Relaxed structures: Fm-3m SrTe(100) on P42/mmc PtS(001)

2 cells of SrTe(100) on 4 of PtS(001), with [010] along [100]; the film is strained by +4.1% and +4.1% in the plane and −1.2% along its normal. The learned potential PET-MAD placed the film on the substrate, for up to three pairs of terminations. DFT then relaxed up to 6 Å on each side of the interface, with the rest of the substrate held and the rest of the film rigid, and the same atoms of each slab alone.

The interface (32 Pt, 32 S, 12 Sr and 12 Te atoms), relaxed in r2SCAN+rVV10:
88
Lattice="6.9529 0 0 0 6.9529 0 0 0 56" pbc="T T F"
S 3.448 1.745 6.754
S 6.925 1.743 6.755
Pt 1.706 0.444 8.063
Pt 5.183 0.443 8.064
Pt 1.706 3.043 8.064
Pt 5.182 3.042 8.063
S 3.443 3.525 9.441
S 6.92 3.524 9.44
S 3.443 6.906 9.438
S 6.92 6.905 9.438
Pt 3.459 1.737 10.974
Pt 6.936 1.737 10.973
Pt 3.46 5.215 10.982
Pt 6.936 5.213 10.982
S 0 0 12.505
S 3.476 0 12.505
S 0 3.476 12.505
S 3.476 3.476 12.505
Pt 1.738 0 14.035
Pt 5.215 0 14.035
Pt 1.738 3.476 14.035
Pt 5.215 3.476 14.035
S 0 0 15.566
S 3.476 0 15.566
S 0 3.476 15.566
S 3.476 3.476 15.566
Pt 0 1.738 17.096
Pt 3.476 1.738 17.096
Pt 0 5.215 17.096
Pt 3.476 5.215 17.096
S 0 0 18.626
S 3.476 0 18.626
S 0 3.476 18.626
S 3.476 3.476 18.626
Pt 1.738 0 20.156
Pt 5.215 0 20.156
Pt 1.738 3.476 20.156
Pt 5.215 3.476 20.156
S 0 0 21.687
S 3.476 0 21.687
S 0 3.476 21.687
S 3.476 3.476 21.687
Pt 0 1.738 23.217
Pt 3.476 1.738 23.217
Pt 0 5.215 23.217
Pt 3.476 5.215 23.217
S 0 0 24.747
S 3.476 0 24.747
S 0 3.476 24.747
S 3.476 3.476 24.747
Pt 1.739 3.478 26.292
Pt 5.212 3.492 26.275
Pt 1.739 6.944 26.292
Pt 5.212 6.931 26.275
S 6.898 0.003 27.807
S 3.533 3.507 27.818
S 6.898 3.468 27.807
S 3.532 6.917 27.817
Pt 2.992 1.735 29.113
Pt 0.509 5.212 29.133
Pt 0.317 1.736 29.235
Pt 3.196 5.212 29.276
S 1.688 0.024 30.406
S 1.683 3.446 30.406
Sr 3.359 1.73 32.613
Sr 0.086 5.207 32.617
Te 3.719 5.206 32.569
Te 6.676 1.73 32.663
Te 3.421 1.728 35.904
Sr 6.912 1.727 35.92
Te 0.033 5.204 35.906
Sr 3.5 5.204 35.892
Sr 3.469 1.726 39.207
Te 6.945 1.726 39.207
Te 3.469 5.202 39.207
Sr 6.945 5.202 39.207
Te 3.469 1.726 42.507
Sr 6.945 1.726 42.507
Sr 3.469 5.202 42.507
Te 6.945 5.202 42.507
Sr 3.479 1.732 45.822
Te 6.947 1.729 45.782
Sr 0.002 5.209 45.822
Te 3.471 5.206 45.782
Sr 6.95 1.729 49
Sr 3.473 5.206 49
Te 3.47 1.73 49.123
Te 6.947 5.207 49.123

The strained slab of Fm-3m SrTe(100) alone (12 Sr and 12 Te atoms), relaxed in r2SCAN+rVV10:
24
Lattice="6.9529 0 0 0 6.9529 0 0 0 30.24" pbc="T T F"
Te 0 1.724 6.854
Te 3.477 5.2 6.854
Sr 3.479 1.721 6.976
Sr 0.002 5.197 6.976
Sr 0.001 1.72 10.155
Te 3.477 1.722 10.195
Te 0 5.199 10.195
Sr 3.477 5.197 10.155
Sr 3.475 1.719 13.469
Te 6.951 1.719 13.469
Te 3.475 5.196 13.469
Sr 6.951 5.196 13.469
Te 3.475 1.719 16.769
Sr 6.951 1.719 16.769
Sr 3.475 5.196 16.769
Te 6.951 5.196 16.769
Te 0 1.722 20.044
Te 3.477 5.199 20.044
Sr 3.485 1.725 20.084
Sr 0.009 5.202 20.084
Sr 0.003 1.722 23.263
Sr 3.479 5.199 23.263
Te 3.477 1.723 23.386
Te 0 5.2 23.386
